Relaxed structures: I-42m Zr3GeO8(001) on R-3m Cs2O(0001)

3 cells of Zr3GeO8(001) on 5 of Cs2O(0001), with [1-10] along [10-10]; the film is strained by +1.6% and −2.2% in the plane and +0.4% along its normal. The learned potential PET-MAD placed the film on the substrate, for up to three pairs of terminations. DFT then relaxed up to 6 Å on each side of the interface, with the rest of the substrate held and the rest of the film rigid, and the same atoms of each slab alone.

The interface (30 Cs, 12 Ge, 111 O and 36 Zr atoms), relaxed in r2SCAN+rVV10:
189
Lattice="0 7.1961 0 -10.3866 -3.598 0 0 0 51.84" pbc="T T F"
Cs -10.381 -3.596 6.597
Cs -8.304 0.002 6.597
Cs -4.149 0.002 6.597
Cs -6.226 3.6 6.597
Cs -2.072 3.6 6.597
O -6.233 -1.184 8.147
O -8.311 2.414 8.147
O -4.156 2.414 8.147
O -0.001 2.414 8.147
O -2.079 6.012 8.147
Cs -8.302 -2.397 9.614
Cs -10.379 1.201 9.614
Cs -6.225 1.201 9.614
Cs -2.07 1.201 9.614
Cs -4.147 4.799 9.614
Cs -6.232 -1.199 12.929
Cs -8.309 2.399 12.929
Cs -4.155 2.399 12.929
Cs 0 2.399 12.929
Cs -2.077 5.997 12.929
O -8.309 -2.399 14.446
O -6.232 1.199 14.446
O -2.077 1.199 14.446
O -4.155 4.797 14.446
O 0 4.797 14.446
Cs -8.309 0 15.962
Cs -4.155 0 15.962
Cs 0 0 15.962
Cs -6.232 3.598 15.962
Cs -2.077 3.598 15.962
Cs -8.299 -2.416 19.23
Cs -4.151 4.797 19.237
Cs -0.004 4.781 19.23
Cs -6.25 1.188 19.263
Cs -2.052 1.187 19.264
O -8.373 -0.032 20.706
O -4.151 0.022 20.715
O -10.315 3.567 20.709
O -6.203 3.578 20.654
O -2.096 3.576 20.654
Cs -6.239 -1.193 22.238
Cs -2.062 6.003 22.239
Cs -10.37 -1.173 22.284
Cs -8.314 2.424 22.283
Cs -4.149 2.404 22.299
O -9.201 -3.013 24.97
O -9.46 0.585 24.97
O -5.735 0.58 24.973
O -2.54 0.581 24.972
O -6.001 4.164 24.968
O -2.274 4.163 24.968
Ge -4.137 0.574 25.758
Ge -7.6 4.175 25.752
Ge -0.674 4.175 25.752
Zr -7.597 0.585 25.943
Zr -0.676 0.586 25.943
Zr -4.137 4.171 25.94
O -7.598 -1.459 26.674
O -4.137 -0.986 26.679
O -4.139 2.136 26.681
O -7.603 2.619 26.683
O -0.671 2.619 26.683
O -0.68 5.737 26.673
O -9.7 -3.024 27.603
O -8.96 0.575 27.601
O -6.236 0.573 27.604
O -2.038 0.574 27.602
O -5.498 4.17 27.601
O -2.775 4.169 27.603
Zr -9.313 -1.219 28.473
Zr -5.874 -1.221 28.476
Zr -9.335 2.38 28.477
Zr -5.849 2.377 28.475
Zr -2.412 2.378 28.479
Zr -2.388 5.974 28.472
O -7.596 -1.709 29.415
O -4.13 -0.916 29.438
O -4.133 1.891 29.419
O -7.592 2.682 29.44
O -0.667 2.682 29.44
O -0.67 5.487 29.415
O -9.581 -3.141 30.208
O -9.067 0.467 30.206
O -6.119 0.458 30.208
O -2.143 0.467 30.206
O -5.605 4.066 30.206
O -2.657 4.057 30.208
Zr -4.13 0.48 31.118
Zr -7.593 4.079 31.118
Zr -0.668 4.079 31.118
Ge -7.593 0.481 31.172
Ge -0.669 0.481 31.172
Ge -4.131 4.079 31.172
O -7.604 -1.062 32.07
O -7.589 2.023 32.072
O -0.665 2.023 32.072
O -4.142 2.536 32.07
O -4.127 5.621 32.072
O -0.68 6.134 32.07
O -9.693 0.486 32.803
O -5.5 0.475 32.804
O -2.768 0.486 32.803
O -8.962 4.073 32.804
O -6.23 4.084 32.803
O -2.038 4.073 32.804
Zr -9.324 -1.317 33.726
Zr -5.862 -1.318 33.738
Zr -9.324 2.28 33.738
Zr -5.862 2.281 33.726
Zr -2.399 2.28 33.738
Zr -2.4 5.879 33.726
O -7.599 -0.923 34.714
O -7.588 1.887 34.716
O -0.663 1.887 34.716
O -4.137 2.675 34.714
O -4.126 5.485 34.716
O -0.675 6.273 34.714
O -9.061 -3.126 35.44
O -9.589 0.493 35.44
O -5.598 0.472 35.44
O -2.664 0.493 35.44
O -6.126 4.091 35.44
O -2.136 4.071 35.44
Zr -7.593 0.48 36.368
Ge -4.131 0.481 36.422
Zr -0.668 0.48 36.368
Ge -7.593 4.079 36.422
Zr -4.13 4.079 36.368
Ge -0.669 4.079 36.422
O -7.589 -1.575 37.322
O -4.142 -1.062 37.321
O -4.127 2.023 37.322
O -7.604 2.536 37.321
O -0.68 2.536 37.321
O -0.665 5.621 37.322
O -9.693 -3.112 38.053
O -8.962 0.475 38.054
O -6.23 0.486 38.053
O -2.038 0.475 38.054
O -5.5 4.073 38.054
O -2.768 4.084 38.053
Zr -9.324 -1.318 38.988
Zr -5.862 -1.317 38.976
Zr -9.324 2.281 38.976
Zr -5.862 2.28 38.988
Zr -2.4 2.281 38.976
Zr -2.399 5.878 38.988
O -7.588 -1.711 39.966
O -4.137 -0.923 39.965
O -4.126 1.887 39.966
O -7.599 2.675 39.965
O -0.675 2.675 39.965
O -0.663 5.485 39.966
O -9.57 -3.109 40.702
O -9.075 0.475 40.703
O -6.108 0.489 40.702
O -2.151 0.475 40.703
O -5.613 4.073 40.703
O -2.646 4.087 40.702
Zr -4.129 0.479 41.638
Zr -7.591 4.077 41.638
Zr -0.667 4.077 41.638
Ge -7.592 0.48 41.661
Ge -0.667 0.48 41.661
Ge -4.13 4.078 41.661
O -7.592 -1.069 42.531
O -7.598 2.031 42.532
O -0.673 2.031 42.532
O -4.13 2.529 42.531
O -4.136 5.63 42.532
O -0.668 6.127 42.531
O -9.663 0.48 43.361
O -5.527 0.482 43.362
O -2.739 0.48 43.361
O -8.989 4.08 43.362
O -6.201 4.078 43.361
O -2.065 4.08 43.362
Zr -9.327 -1.318 44.233
Zr -5.864 -1.318 44.23
Zr -9.326 2.28 44.23
Zr -5.864 2.28 44.233
Zr -2.402 2.28 44.23
Zr -2.402 5.878 44.233
O -7.595 -1.195 45.226
O -7.596 2.157 45.227
O -0.671 2.157 45.227
O -4.133 2.403 45.226
O -4.134 5.755 45.227
O -0.671 6.001 45.226

The strained slab of I-42m Zr3GeO8(001) alone (12 Ge, 96 O and 36 Zr atoms), relaxed in r2SCAN+rVV10:
144
Lattice="0 7.1961 0 -10.3866 -3.598 0 0 0 33.6" pbc="T T F"
O -9.217 -3.02 6.682
O -9.451 0.578 6.682
O -5.755 0.578 6.683
O -2.526 0.578 6.682
O -5.989 4.177 6.682
O -2.292 4.176 6.682
Ge -4.14 0.576 7.424
Ge -7.602 4.174 7.424
Ge -0.678 4.175 7.424
Zr -7.602 0.579 7.63
Zr -0.677 0.58 7.63
Zr -4.139 4.178 7.63
O -7.606 -1.469 8.361
O -4.142 -0.974 8.363
O -4.144 2.13 8.36
O -7.604 2.623 8.363
O -0.68 2.624 8.363
O -0.681 5.728 8.361
O -9.716 -3.026 9.306
O -8.945 0.573 9.301
O -6.254 0.572 9.306
O -2.021 0.574 9.301
O -5.483 4.171 9.301
O -2.792 4.171 9.306
Zr -9.296 -1.225 10.166
Zr -5.857 -1.218 10.169
Zr -9.319 2.38 10.17
Zr -5.833 2.374 10.166
Zr -2.394 2.381 10.169
Zr -2.371 5.973 10.166
O -7.578 -1.705 11.108
O -4.113 -0.911 11.129
O -4.116 1.892 11.108
O -7.575 2.688 11.129
O -0.651 2.687 11.129
O -0.654 5.491 11.108
O -9.562 -3.135 11.903
O -9.05 0.471 11.902
O -6.099 0.463 11.903
O -2.126 0.471 11.902
O -5.588 4.069 11.902
O -2.637 4.06 11.903
Zr -4.112 0.484 12.812
Zr -7.574 4.082 12.812
Zr -0.649 4.082 12.812
Ge -7.575 0.484 12.866
Ge -0.65 0.484 12.866
Ge -4.112 4.082 12.866
O -7.586 -1.058 13.765
O -7.57 2.026 13.766
O -0.646 2.026 13.766
O -4.123 2.54 13.765
O -4.108 5.624 13.766
O -0.661 6.138 13.765
O -9.674 0.49 14.497
O -5.481 0.478 14.498
O -2.749 0.49 14.497
O -8.943 4.076 14.498
O -6.211 4.088 14.497
O -2.019 4.076 14.498
Zr -9.306 -1.313 15.42
Zr -5.843 -1.315 15.432
Zr -9.305 2.283 15.432
Zr -5.843 2.285 15.42
Zr -2.381 2.284 15.432
Zr -2.381 5.883 15.42
O -7.581 -0.92 16.409
O -7.569 1.891 16.41
O -0.644 1.891 16.41
O -4.118 2.678 16.409
O -4.107 5.489 16.41
O -0.656 6.276 16.409
O -9.042 -3.122 17.134
O -9.57 0.496 17.134
O -5.58 0.476 17.134
O -2.645 0.496 17.134
O -6.108 4.094 17.134
O -2.117 4.074 17.134
Zr -7.574 0.484 18.062
Ge -4.112 0.484 18.116
Zr -0.649 0.484 18.062
Ge -7.575 4.082 18.116
Zr -4.112 4.082 18.062
Ge -0.65 4.082 18.116
O -7.57 -1.572 19.016
O -4.123 -1.058 19.015
O -4.108 2.026 19.016
O -7.586 2.54 19.015
O -0.661 2.54 19.015
O -0.646 5.624 19.016
O -9.674 -3.108 19.747
O -8.943 0.478 19.749
O -6.211 0.49 19.747
O -2.019 0.478 19.749
O -5.481 4.076 19.749
O -2.749 4.088 19.747
Zr -9.305 -1.315 20.682
Zr -5.843 -1.313 20.67
Zr -9.306 2.285 20.67
Zr -5.843 2.283 20.682
Zr -2.381 2.285 20.67
Zr -2.381 5.881 20.682
O -7.569 -1.707 21.66
O -4.118 -0.92 21.659
O -4.107 1.891 21.66
O -7.581 2.678 21.659
O -0.656 2.678 21.659
O -0.644 5.489 21.66
O -9.552 -3.106 22.397
O -9.056 0.479 22.397
O -6.089 0.492 22.397
O -2.132 0.479 22.397
O -5.594 4.077 22.397
O -2.627 4.09 22.397
Zr -4.111 0.483 23.332
Zr -7.573 4.081 23.332
Zr -0.648 4.081 23.332
Ge -7.573 0.484 23.355
Ge -0.649 0.484 23.355
Ge -4.111 4.082 23.355
O -7.574 -1.066 24.225
O -7.579 2.035 24.226
O -0.655 2.035 24.226
O -4.111 2.532 24.225
O -4.117 5.633 24.226
O -0.649 6.13 24.225
O -9.645 0.484 25.055
O -5.508 0.485 25.057
O -2.72 0.484 25.055
O -8.971 4.083 25.057
O -6.182 4.082 25.055
O -2.046 4.083 25.057
Zr -9.308 -1.315 25.927
Zr -5.845 -1.314 25.924
Zr -9.307 2.284 25.924
Zr -5.846 2.283 25.927
Zr -2.383 2.284 25.924
Zr -2.383 5.881 25.927
O -7.576 -1.192 26.92
O -7.577 2.16 26.921
O -0.653 2.16 26.921
O -4.114 2.407 26.92
O -4.115 5.758 26.921
O -0.652 6.005 26.92

The interface (30 Cs, 12 Ge, 111 O and 36 Zr atoms), relaxed in r2SCAN+rVV10:
189
Lattice="0 7.1961 0 -10.3866 -3.598 0 0 0 53.76" pbc="T T F"
Cs -10.381 -3.596 7.423
Cs -8.304 0.002 7.423
Cs -4.149 0.002 7.423
Cs -6.226 3.6 7.423
Cs -2.072 3.6 7.423
O -6.233 -1.184 8.974
O -8.311 2.414 8.974
O -4.156 2.414 8.974
O -0.001 2.414 8.974
O -2.079 6.012 8.974
Cs -8.302 -2.397 10.441
Cs -10.379 1.201 10.441
Cs -6.225 1.201 10.441
Cs -2.07 1.201 10.441
Cs -4.147 4.799 10.441
Cs -6.232 -1.199 13.755
Cs -8.309 2.399 13.755
Cs -4.155 2.399 13.755
Cs 0 2.399 13.755
Cs -2.077 5.997 13.755
O -8.309 -2.399 15.272
O -6.232 1.199 15.272
O -2.077 1.199 15.272
O -4.155 4.797 15.272
O 0 4.797 15.272
Cs -8.309 0 16.789
Cs -4.155 0 16.789
Cs 0 0 16.789
Cs -6.232 3.598 16.789
Cs -2.077 3.598 16.789
Cs -8.35 -2.418 20.091
Cs -10.379 1.173 20.092
Cs -6.279 1.209 20.084
Cs -2.078 1.207 20.073
Cs -4.177 4.773 20.093
O -4.176 0.014 21.478
O -2.093 3.588 21.543
O -0.003 7.164 21.533
O -8.341 -0.03 21.563
O -6.27 3.594 21.554
Cs -2.081 5.986 23.044
Cs -6.268 -1.215 23.056
Cs -4.189 2.332 23.12
Cs -0.061 2.376 23.137
Cs -8.311 2.383 23.157
O -6.03 2.438 26.047
O -2.604 2.447 26.05
O -9.434 -0.13 26.09
O -9.586 3.466 26.085
O -6.636 -1.195 26.234
O -2.019 6.013 26.23
Zr -9.315 -1.945 27.008
Zr -6.223 0.646 27.042
Zr -2.42 0.656 27.044
Zr -9.705 1.654 27.01
Zr -6.076 4.173 27.039
Zr -2.565 4.183 27.039
O -4.322 0.451 27.737
O -4.322 4.855 27.809
O -7.894 1.448 27.917
O -0.741 1.448 27.916
O -7.79 4.237 28.055
O -0.85 4.241 28.052
O -5.796 2.743 28.761
O -2.844 2.741 28.758
O -9.207 -0.844 28.863
O -6.298 -0.655 28.854
O -2.343 -0.654 28.853
O -9.819 2.754 28.864
Zr -4.321 -0.808 29.634
Zr -7.808 2.8 29.673
Ge -4.319 2.781 29.738
Zr -0.831 2.8 29.67
Ge -7.753 -0.795 29.842
Ge -0.888 6.401 29.84
O -4.322 1.213 30.571
O -4.317 4.366 30.557
O -7.745 -2.361 30.669
O -7.797 0.775 30.659
O -0.841 0.775 30.658
O -0.897 4.836 30.667
O -9.863 -0.791 31.379
O -5.692 -0.803 31.374
O -2.948 -0.799 31.374
O -9.164 2.803 31.381
O -6.371 2.797 31.357
O -2.268 2.793 31.356
Zr -9.513 -2.597 32.301
Zr -9.512 1 32.313
Zr -6.051 1.001 32.301
Zr -2.588 1 32.313
Zr -6.05 4.598 32.313
Zr -2.588 4.599 32.301
O -7.788 -2.203 33.289
O -7.776 0.607 33.291
O -0.852 0.607 33.291
O -4.325 1.395 33.289
O -4.314 4.205 33.291
O -0.863 4.993 33.289
O -9.777 -0.787 34.014
O -5.787 -0.808 34.014
O -2.853 -0.787 34.014
O -9.249 2.79 34.014
O -6.315 2.811 34.014
O -2.325 2.79 34.014
Zr -7.781 -0.8 34.943
Zr -4.319 2.798 34.943
Zr -0.857 6.396 34.943
Ge -4.319 -0.799 34.997
Ge -7.782 2.799 34.997
Ge -0.857 2.799 34.997
O -4.315 0.743 35.897
O -7.793 1.256 35.896
O -0.869 1.256 35.896
O -7.777 4.341 35.897
O -0.853 4.341 35.897
O -4.331 4.854 35.896
O -9.15 -0.805 36.629
O -6.419 -0.794 36.628
O -9.881 2.804 36.628
O -5.688 2.793 36.629
O -2.956 2.804 36.628
O -2.226 6.391 36.629
Zr -9.512 -2.598 37.563
Zr -9.513 1.001 37.551
Zr -6.05 1 37.563
Zr -2.588 1.001 37.551
Zr -6.051 4.599 37.551
Zr -2.588 4.598 37.563
O -4.314 0.607 38.541
O -7.788 1.395 38.539
O -0.863 1.395 38.539
O -7.776 4.205 38.541
O -0.852 4.205 38.541
O -4.325 4.993 38.539
O -9.249 -0.808 39.265
O -6.315 -0.787 39.265
O -9.777 2.811 39.265
O -5.787 2.79 39.265
O -2.853 2.811 39.265
O -2.325 6.388 39.265
Ge -7.782 -0.799 40.247
Zr -4.319 -0.8 40.193
Zr -7.781 2.798 40.193
Ge -4.319 2.799 40.247
Zr -0.857 2.798 40.193
Ge -0.857 6.397 40.247
O -7.793 -2.342 41.146
O -7.777 0.743 41.147
O -0.853 0.743 41.147
O -4.331 1.256 41.146
O -4.315 4.341 41.147
O -0.869 4.854 41.146
O -9.889 -0.796 41.906
O -5.68 -0.802 41.905
O -2.965 -0.796 41.906
O -9.142 2.796 41.905
O -6.427 2.802 41.906
O -2.217 2.796 41.905
Zr -9.514 -2.598 42.816
Zr -9.514 1 42.82
Zr -6.052 1 42.816
Zr -2.589 1 42.82
Zr -6.051 4.598 42.82
Zr -2.59 4.598 42.816
O -7.784 -2.172 43.741
O -7.783 0.58 43.744
O -0.858 0.58 43.744
O -4.321 1.426 43.741
O -4.321 4.178 43.744
O -0.859 5.024 43.741
O -9.754 -0.793 44.663
O -5.811 -0.795 44.662
O -2.829 -0.793 44.663
O -9.273 2.803 44.662
O -6.291 2.805 44.663
O -2.348 2.803 44.662
Zr -7.782 -0.797 45.414
Zr -4.32 2.801 45.414
Zr -0.858 6.399 45.414
Ge -4.321 -0.796 45.661
Ge -7.783 2.802 45.661
Ge -0.858 2.802 45.661
O -4.322 0.87 46.34
O -7.782 1.138 46.34
O -0.858 1.138 46.34
O -7.784 4.468 46.34
O -0.86 4.468 46.34
O -4.32 4.736 46.34

The strained slab of I-42m Zr3GeO8(001) alone (12 Ge, 96 O and 36 Zr atoms), relaxed in r2SCAN+rVV10:
144
Lattice="0 7.1961 0 -10.3866 -3.598 0 0 0 33.6" pbc="T T F"
O -9.568 0.015 6.697
O -6.076 2.402 6.659
O -2.578 2.404 6.659
O -9.469 3.613 6.697
O -6.915 -1.211 6.938
O -1.737 5.986 6.938
Zr -9.204 -1.802 7.559
Zr -9.834 1.796 7.559
Zr -6.134 4.126 7.636
Zr -2.518 4.127 7.636
Zr -6.293 0.657 7.678
Zr -2.36 0.659 7.679
O -4.327 0.407 8.27
O -4.326 4.813 8.255
O -7.953 1.47 8.512
O -0.699 1.471 8.511
O -7.779 4.241 8.738
O -0.873 4.241 8.737
O -5.798 2.7 9.341
O -2.854 2.698 9.34
O -9.192 -0.84 9.484
O -6.292 -0.629 9.487
O -2.36 -0.628 9.487
O -9.846 2.76 9.483
Zr -4.326 -0.788 10.241
Zr -7.833 2.79 10.274
Ge -4.325 2.769 10.328
Zr -0.818 2.79 10.274
Ge -7.75 -0.806 10.471
Ge -0.901 6.391 10.471
O -4.323 4.373 11.109
O -4.328 1.205 11.17
O -7.749 -2.362 11.309
O -7.797 0.766 11.284
O -0.853 0.767 11.283
O -0.903 4.835 11.307
O -9.872 -0.796 11.995
O -5.686 -0.807 11.994
O -2.964 -0.803 11.994
O -9.165 2.799 11.994
O -6.358 2.795 11.959
O -2.292 2.791 11.958
Zr -9.517 -2.6 12.914
Zr -9.516 0.997 12.926
Zr -6.054 0.998 12.914
Zr -2.592 0.997 12.926
Zr -6.054 4.595 12.926
Zr -2.592 4.596 12.914
O -7.792 -2.207 13.902
O -7.78 0.604 13.903
O -0.856 0.604 13.903
O -4.329 1.391 13.902
O -4.318 4.202 13.903
O -0.867 4.989 13.902
O -9.781 -0.791 14.627
O -5.791 -0.811 14.627
O -2.857 -0.791 14.627
O -9.253 2.787 14.627
O -6.319 2.807 14.627
O -2.328 2.787 14.627
Zr -7.785 -0.803 15.556
Ge -4.323 -0.803 15.609
Ge -7.786 2.795 15.609
Zr -4.323 2.795 15.556
Ge -0.861 2.795 15.609
Zr -0.86 6.393 15.556
O -4.319 0.74 16.51
O -7.797 1.253 16.508
O -0.872 1.253 16.508
O -7.781 4.338 16.51
O -0.857 4.338 16.51
O -4.335 4.851 16.508
O -9.154 -0.809 17.242
O -6.423 -0.797 17.241
O -9.885 2.801 17.241
O -5.692 2.789 17.242
O -2.96 2.801 17.241
O -2.23 6.388 17.242
Zr -9.516 -2.602 18.176
Zr -9.517 0.998 18.164
Zr -6.054 0.997 18.176
Zr -2.592 0.998 18.164
Zr -6.054 4.596 18.164
Zr -2.592 4.595 18.176
O -4.318 0.604 19.154
O -7.792 1.391 19.152
O -0.867 1.391 19.152
O -7.78 4.202 19.154
O -0.856 4.202 19.154
O -4.329 4.989 19.152
O -9.253 -0.811 19.878
O -6.319 -0.791 19.878
O -9.781 2.807 19.878
O -5.791 2.787 19.878
O -2.857 2.807 19.878
O -2.328 6.385 19.878
Zr -4.323 -0.803 20.806
Zr -7.785 2.795 20.806
Zr -0.86 2.795 20.806
Ge -7.786 -0.803 20.86
Ge -4.323 2.795 20.86
Ge -0.861 6.394 20.86
O -7.797 -2.345 21.759
O -7.781 0.739 21.76
O -0.857 0.74 21.76
O -4.335 1.253 21.759
O -4.319 4.338 21.76
O -0.872 4.851 21.759
O -9.893 -0.8 22.519
O -5.684 -0.805 22.518
O -2.969 -0.8 22.519
O -9.146 2.793 22.518
O -6.431 2.798 22.519
O -2.221 2.793 22.518
Zr -9.518 -2.602 23.429
Zr -9.518 0.997 23.432
Zr -6.056 0.996 23.429
Zr -2.593 0.997 23.432
Zr -6.055 4.595 23.432
Zr -2.594 4.595 23.429
O -7.787 -2.176 24.354
O -7.787 0.577 24.356
O -0.862 0.577 24.356
O -4.325 1.422 24.354
O -4.324 4.175 24.356
O -0.863 5.02 24.354
O -9.758 -0.797 25.275
O -5.814 -0.798 25.274
O -2.833 -0.797 25.275
O -9.277 2.8 25.274
O -6.295 2.801 25.275
O -2.352 2.8 25.274
Zr -7.786 -0.8 26.027
Zr -4.324 2.798 26.027
Zr -0.862 6.396 26.027
Ge -4.324 -0.799 26.274
Ge -7.787 2.799 26.274
Ge -0.862 2.799 26.274
O -4.326 0.866 26.953
O -7.786 1.134 26.952
O -0.862 1.134 26.952
O -7.788 4.464 26.953
O -0.864 4.464 26.953
O -4.324 4.732 26.952
